Relaxed crystal structures

CsTi2Cl7 (P2/c), relaxed in PBE:
{"group": "P2/c", "cell": {"a": 7.421, "b": 6.297, "c": 12.218, "beta": 91.53}, "sites": [["Cs", "2e", 0, 0.1266, 0.25], ["Ti", "4g", 0.4355, 0.2635, 0.5688], ["Cl", "2f", 0.5, 0.9065, 0.25], ["Cl", "4g", 0.1576, 0.3715, 0.6226], ["Cl", "4g", 0.2941, 0.0791, 0.9994], ["Cl", "4g", 0.3878, 0.4264, 0.3856]]}

CsCrCl3 (C2/c), relaxed in PBE:
{"group": "C2/c", "cell": {"a": 7.542, "b": 12.684, "c": 6.303, "beta": 88.72}, "sites": [["Cr", "4a", 0, 0, 0], ["Cs", "4e", 0, 0.6614, 0.25], ["Cl", "4e", 0, 0.1444, 0.25], ["Cl", "8f", 0.2344, 0.9174, 0.3006]]}

CsCr2Cl6 (Fd-3m), relaxed in PBE:
{"group": "Fd-3m", "origin": 2, "cell": {"a": 12.68}, "sites": [["Cs", "8a", 0.125, 0.125, 0.125], ["Cr", "16d", 0.5, 0.5, 0.5], ["Cl", "48f", 0.4283, 0.125, 0.125]]}

CsCrTiCl6 (Imma), relaxed in PBE:
{"group": "Imma", "cell": {"a": 9.157, "b": 9.02, "c": 12.767}, "sites": [["Cs", "4e", 0, 0.25, 0.6347], ["Cr", "4a", 0, 0, 0], ["Ti", "4c", 0.25, 0.25, 0.25], ["Cl", "4e", 0, 0.25, 0.9274], ["Cl", "4e", 0, 0.25, 0.3227], ["Cl", "16j", 0.1993, 0.054, 0.1245]]}

TiVCl6 (Fdd2), relaxed in PBE:
{"group": "Fdd2", "cell": {"a": 7.439, "b": 10.161, "c": 21.366}, "sites": [["Ti", "8a", 0, 0, 0], ["V", "8a", 0, 0, 0.168], ["Cl", "16b", 0.2157, 0.0045, 0.083], ["Cl", "16b", 0.0098, 0.2387, 0.1755], ["Cl", "16b", 0.2425, 0.015, 0.2437]]}

LiTi2Cl6 (Fdd2), relaxed in PBE:
{"group": "Fdd2", "cell": {"a": 7.447, "b": 10.062, "c": 21.089}, "sites": [["Ti", "8a", 0, 0, 0], ["Ti", "8a", 0, 0, 0.1654], ["Li", "8a", 0, 0, 0.5007], ["Cl", "16b", 0.234, 0.0031, 0.082], ["Cl", "16b", 0.0034, 0.2469, 0.1696], ["Cl", "16b", 0.2373, 0.0026, 0.2471]]}

LiTi2Cl6 (Fdd2), relaxed in PBE:
{"group": "Fdd2", "cell": {"a": 21.468, "b": 7.523, "c": 10.141}, "sites": [["Ti", "16b", 0.0853, -0.0006, 0], ["Li", "8a", 0, 0, 0.6133], ["Cl", "16b", -0.0003, 0.2279, 0.9922], ["Cl", "16b", 0.0854, 0.018, 0.2408], ["Cl", "16b", 0.0881, 0.9984, 0.7524]]}

TiVCl6 (R-3), relaxed in PBE:
{"group": "R-3", "cell": {"a": 6.166, "c": 16.453}, "sites": [["Ti", "3a", 0, 0, 0], ["V", "3b", 0, 0, 0.5], ["Cl", "18f", 0.0237, 0.3306, 0.0826]]}

NaTi2Cl6 (Fdd2), relaxed in PBE:
{"group": "Fdd2", "cell": {"a": 7.945, "b": 10.341, "c": 21.32}, "sites": [["Ti", "8a", 0, 0, 0], ["Ti", "8a", 0, 0, 0.1678], ["Na", "8a", 0, 0, 0.5118], ["Cl", "16b", 0.2141, 0.0023, 0.0842], ["Cl", "16b", 0.0151, 0.2424, 0.1715], ["Cl", "16b", 0.2296, 0.01, 0.2469]]}

Na2Ti3Cl8 (R3m), relaxed in PBE:
{"group": "R3m", "cell": {"a": 6.968, "c": 20.595}, "sites": [["Ti", "9b", 0.4696, 0.5304, 0], ["Na", "3a", 0, 0, 0.1567], ["Na", "3a", 0, 0, 0.8266], ["Cl", "3a", "1/3", "2/3", 0.0843], ["Cl", "3a", "2/3", "1/3", 0.9394], ["Cl", "9b", 0.1695, 0.8305, 0.9236], ["Cl", "9b", 0.8318, 0.1682, 0.0665]]}
